Li2VS2 (Fmm2)

This crystal was modelled from Li2VSe2 (P-4m2; itself a randomly generated crystal) by rearranging the Li and V atoms into a pattern of space group Fmm2, then replacing Se by S.

We optimised the atoms and lattice with plane-wave PBEsol in VASP, keeping the symmetry. We then ran SCAN (VASP) on the result. For comparison we relaxed it with the machine-learned potential SevenNet-l3i5.

Computing times, on virtual CPUs of a shared server
Method | k-points | One run
PBEsol (VASP) | 6×6×6 | 2.6 min on 8 CPUs
SCAN (VASP) | 6×6×6 | 11 min on 8 CPUs
SevenNet-l3i5 | n/a | under 1 s on 1 CPU
One run is the wall time to compute the 10-atom cell from scratch, at fixed geometry with those k-points, plus any analysis of its bands, orbitals and charges, which differs between methods.

The density of states is a broadened average over interpolated bands, and can be 20% or more from the value at the Fermi level itself. The formation energy's elemental references include the S8 molecule. The spins were started parallel, and another order may lie lower. The k-mesh alone can make changes of about 3% in the density of states, so its trend here is hardly resolved.

The crystal is orthorhombic (Fmm2). Its primitive cell in extended XYZ format, in Å:
10
Lattice="0.2899 -5.5314 0 -5.5378 0.1133 0 2.624 2.709 -5.3992" pbc="T T T"
Li 0 0 -2.576
Li 0 0 -0.069
Li -2.769 0.057 -2.773
Li 0.145 -2.766 -2.773
V -2.624 -2.709 -2.663
V -2.624 -2.709 -0.005
S 1.311 1.354 -4.027
S -1.311 -1.354 -4.027
S -3.986 -1.39 -1.342
S -1.262 -4.028 -1.342

Property | Method and value
Formation energy (eV/atom) | PBEsol gives −0.909, SevenNet-l3i5 gives −0.937
Spin moment per atom (μB) | PBEsol gives 0.37, SCAN gives 0.40
Volume per atom (Å³) | PBEsol gives 16.52, SevenNet-l3i5 gives 17.84
Bulk modulus (GPa) | SevenNet-l3i5 gives 41
Density of states within 0.4 eV of E_F (states/eV per atom) | PBEsol gives 0.51, SCAN gives 0.32

It has no band gap in PBEsol, and the states at the Fermi level are mainly V d.

At 0 K, SevenNet-l3i5 finds no imaginary vibration in a supercell of 80 atoms.